Relaxed surfaces of Mg2Be3H13P3O19 (P63)

Miller indices refer to the conventional cell with roughly a = 10.0 Å, c = 8.2 Å. A slab's termination, or an adsorbate's site, needn't be the most stable one. Unless it was free, the lattice is the bulk crystal's, which may come from another functional.

A (10-10) slab (12 Be, 52 H, 8 Mg, 76 O and 12 P atoms), relaxed in r2SCAN:
160
Lattice="8.0914 0 0 0 9.9191 0 0 0 33.2609" pbc="T T F"
H 5.28 3.256 7.793
H 4.81 6.919 7.917
O 6.538 0.001 8.148
H 7.497 6.398 8.306
O 0.325 6.466 8.593
O 5.235 3.5 8.723
O 5.177 6.504 8.704
H 0.397 7.392 8.947
H 7.13 3.329 9.12
H 4.911 2.671 9.213
O 8.09 3.438 9.22
H 5.463 7.337 9.285
H 0.372 2.551 9.398
P 6.854 9.575 9.547
Mg 4.151 5.026 9.696
O 0.207 9.001 9.762
Mg 1.063 5.024 9.881
O 1.761 1.313 9.964
O 2.644 3.662 10.048
O 5.871 8.454 10.108
O 4.26 1.779 10.316
O 2.622 6.254 10.266
Be 1.407 9.732 10.485
O 6.741 0.823 10.579
P 2.806 2.219 10.617
O 2.698 8.802 10.578
P 2.816 7.442 11.247
Be 5.448 1.294 11.325
O 5.283 4.869 11.326
H 6.946 5.236 11.27
O 7.869 5.563 11.298
H 7.773 6.486 11.613
Be 5.462 8.332 11.638
H 5.402 3.978 11.795
O 4.23 7.301 11.841
H 4.941 5.538 11.953
H 8.085 0.085 12.138
O 2.636 2.186 12.142
O 0.956 0.042 12.269
O 5.774 2.576 12.316
H 4.024 9.831 12.339
O 4.992 9.881 12.324
O 1.74 7.32 12.352
O 6.723 7.79 12.464
O 0.171 2.636 12.817
Be 1.376 1.576 12.929
H 0.905 4.261 13.045
H 1.368 5.79 13.107
Be 1.357 8.614 13.275
P 6.857 2.501 13.427
H 3.914 3.333 13.42
O 1.273 4.959 13.632
O 3.911 4.218 13.818
H 2.974 4.504 13.796
Be 5.439 0.187 13.989
P 6.868 7.73 13.992
O 6.741 1.109 14.063
O 2.675 9.022 14.094
O 0.197 8.221 14.332
O 6.645 3.64 14.424
O 1.769 1.388 14.502
O 6.675 6.313 14.534
O 5.795 8.655 14.613
H 3.915 7.36 14.72
O 4.242 0.9 14.781
P 2.814 0.352 14.978
Mg 5.2 4.96 15.264
Mg 8.057 4.952 15.265
O 3.902 6.581 15.299
H 1.347 2.647 15.562
H 2.968 6.473 15.569
H 7.918 0.777 15.689
H 0.904 7.27 15.72
O 1.226 3.498 16.054
O 1.233 6.407 16.05
H 5.394 8.422 16.229
H 4.944 1.655 16.305
H 2.968 3.896 16.354
O 2.604 0.057 16.464
O 3.894 4.089 16.605
O 7.94 0.871 16.656
O 6.65 4.902 16.797
H 7.014 1.063 16.907
H 0.899 3.304 16.956
H 1.349 6.457 17.032
O 5.272 1.462 17.207
O 5.279 8.472 17.211
H 4.95 7.609 17.541
H 3.872 4.182 17.572
H 5.393 2.313 17.699
H 7.013 8.405 17.692
Mg 1.154 0 17.996
Mg 4.011 0.007 17.995
O 7.948 8.298 17.962
P 6.86 4.608 18.283
O 0.196 4.059 18.48
H 7.961 7.519 18.54
O 1.75 6.224 18.648
O 2.629 8.565 18.727
O 2.599 1.32 18.837
O 5.815 3.572 18.759
O 4.242 6.657 18.929
O 2.696 3.851 19.198
O 6.721 5.857 19.167
Be 1.393 4.773 19.272
P 2.823 7.149 19.269
O 7.957 0.742 19.442
H 7.02 0.456 19.465
O 5.319 0 19.629
H 7.96 1.627 19.841
P 2.811 2.459 19.834
Be 5.403 6.264 19.986
H 4.951 0.698 20.215
H 5.414 9.088 20.154
Be 5.422 3.383 20.332
O 4.217 2.324 20.443
O 2.677 7.089 20.797
O 1.728 2.384 20.945
O 0.946 4.998 20.937
H 8.069 5.048 20.922
O 5.786 7.559 20.909
O 5.001 4.917 20.992
O 6.682 2.773 21.119
H 4.039 4.875 21.122
H 0.896 9.34 21.307
O 0.185 7.578 21.42
H 1.356 0.982 21.466
Be 1.417 6.547 21.623
H 3.728 8.393 21.648
O 1.237 0.091 21.935
Be 1.402 3.666 21.936
P 6.862 7.436 22.014
O 3.824 9.315 21.963
H 2.9 9.643 21.991
P 6.852 2.741 22.644
O 2.695 4.137 22.682
O 6.744 6.077 22.683
Be 5.453 5.147 22.776
O 0.214 3.18 22.945
O 6.668 8.625 22.995
O 6.69 1.298 23.213
O 1.826 6.425 23.153
O 5.807 3.646 23.297
Mg 5.109 9.855 23.379
O 4.253 5.878 23.499
Mg 0.106 9.852 23.565
P 2.808 5.304 23.714
H 4.418 2.408 23.863
O 4.044 1.521 24.041
H 0.866 2.288 24.047
H 1.418 7.542 23.976
H 3.085 1.631 24.141
H 4.443 7.487 24.314
O 1.189 1.46 24.538
O 1.131 8.375 24.557
O 4.371 8.413 24.668
H 3.451 8.48 24.955
O 2.492 4.959 25.112
H 0.764 7.959 25.344
H 1.235 1.704 25.468

A (10-11) slab (12 Be, 52 H, 8 Mg, 76 O and 12 P atoms), relaxed in r2SCAN with the first 71 atoms held:
160
Lattice="9.9191 0 0 4.9596 11.801 0 0 0 28.1663" pbc="T T F"
O 9.919 0.661 11.484
H 6.433 7.115 11.515
O 11.031 3.104 11.57
P 7.739 3.127 11.726
Mg 4.96 4.852 11.756
H 5.66 0.186 11.865
O 2.606 1.178 12.093
P 2.501 2.723 12.107
H 7.264 5.866 12.073
O 3.521 6.32 12.107
O 6.396 6.322 12.105
H 4.126 0.442 12.243
Be 8.374 0.474 12.262
O 6.669 10.478 12.309
Be 1.353 0.231 12.491
O 8.209 4.377 12.498
H 2.652 6.064 12.505
O 9.917 11.784 12.519
O 7.874 1.928 12.678
Mg 9.919 9.71 12.738
O 9.944 7.627 12.773
H 4.156 9.246 13.05
H 3.888 7.727 13.179
O 2.595 3.26 13.549
O 11.258 5.61 13.477
O 13.54 11.382 13.598
H 9.919 2.771 13.723
H 6.464 7.183 13.692
O 4.057 8.536 13.703
O 4.961 4.509 13.813
H 7.615 9.965 13.769
H 5.392 1.054 13.907
P 10.24 6.683 13.935
O 0.933 0.526 13.998
H 4.259 3.844 13.977
H 12.226 10.385 13.993
Be 8.566 4.466 14.059
O 8.482 9.97 14.227
O 11.358 9.972 14.225
H 6.56 1.968 14.347
H 5.793 4.206 14.255
Be 11.465 4.223 14.288
O 9.919 3.435 14.429
O 8.986 5.953 14.444
O 5.674 1.672 14.611
O 6.577 7.634 14.552
H 11.523 9.082 14.602
P 14.558 11.775 14.696
O 7.313 4.013 14.981
H 4.527 5.831 14.965
H 7.363 7.228 14.951
H 8.445 9.334 14.983
O 10.805 7.497 15.116
H 8.415 11.503 15.18
H 2.556 0.956 15.301
O 9.034 1.105 15.58
O 4.245 6.496 15.624
Mg 4.96 8.438 15.564
O 4.934 10.559 15.569
O 3.342 0.534 15.683
H 10.991 10.958 15.694
O 2.045 4.552 15.764
Be 9.726 2.517 15.895
H 3.359 6.215 15.905
O 8.652 8.414 16.393
Mg 4.96 1.496 16.546
P 7.419 3.934 16.524
Be 10.112 7.727 16.545
O 10.822 11.433 16.532
O 1.267 2.325 16.571
H 9.919 5.545 16.668
H 3.441 2.852 7.323
H 9.408 9.005 7.792
H 3.444 4.324 8.007
O 3.447 5.82 8.046
O 3.53 3.3 8.165
O 5.881 6.797 8.261
O 10.099 8.887 8.446
H 10.673 9.706 8.484
H 6.676 1.134 8.637
O 6.568 2.102 8.673
P 4.646 6.225 8.897
H 8.587 6.077 9.038
H 7.394 2.425 9.063
H 11.804 6.358 9.137
H 7.293 6.931 9.097
O 11.628 10.88 9.06
H 5.045 0.169 9.431
O 8.224 6.836 9.505
Mg 4.864 2.912 9.629
O 4.373 0.829 9.684
H 3.526 0.322 9.761
O 5.01 4.999 9.797
O 11.057 6.401 9.786
O 4.06 7.338 9.901
O 7.123 10.971 9.885
Be 4.68 8.711 10.137
Mg 9.803 8.037 10.25
H 11.085 5.567 10.265
O 13.669 9.933 10.329
P 12.193 10.422 10.393
O 8.667 2.853 10.509
O 6.157 8.727 10.628
H 4.993 11.793 10.768
P 7.144 9.899 10.931
Be 9.966 2.206 10.991
O 11.273 9.382 11.08
H 3.448 6.759 11.195
O 8.535 9.288 11.214
O 3.626 3.321 11.3
O 6.305 3.312 11.29
O 12.253 11.669 11.323
O 8.816 3.417 16.883
P 2.2 3.501 16.891
O 3.627 3.032 17.097
O 6.282 3.094 17.065
H 8.255 0.489 17.241
O 7.317 5.353 17.167
O 6.287 8.826 17.152
H 10.689 10.726 17.174
O 13.538 8.796 17.254
O 9.928 6.183 17.401
H 1.307 0.933 17.504
O 10.992 8.659 17.495
P 7.723 8.683 17.604
Mg 4.961 10.435 17.648
H 5.549 5.817 17.817
Be 8.333 6.225 17.822
O 1.337 0.093 18.012
Be 11.382 5.708 18.035
H 7.217 11.603 18.006
O 13.412 11.78 18.049
P 12.368 8.33 18.086
O 11.662 4.238 18.192
O 12.42 6.783 18.279
H 4.11 5.982 18.415
O 8.124 9.944 18.377
O 4.947 5.497 18.506
O 5.051 1.373 18.639
Mg 5.027 3.461 18.641
O 7.934 7.485 18.577
H 12.608 11.73 18.598
H 7.486 3.149 19.476
O 12.408 8.98 19.496
O 5.107 9.693 19.637
H 5.57 8.848 19.654
Be 8.774 10.238 19.718
O 11.275 11.357 19.803
O 6.712 3.516 19.916
H 4.192 9.469 19.892
P 5.17 0.641 19.982
Be 11.226 9.855 19.964
H 2.835 3.329 20.088
H 9.685 8.314 20.054
O 8.834 11.638 20.245
O 3.76 3.517 20.279
O 9.829 9.231 20.305
H 6.423 2.802 20.556
H 4.108 2.811 20.869
O 5.464 1.588 21.11
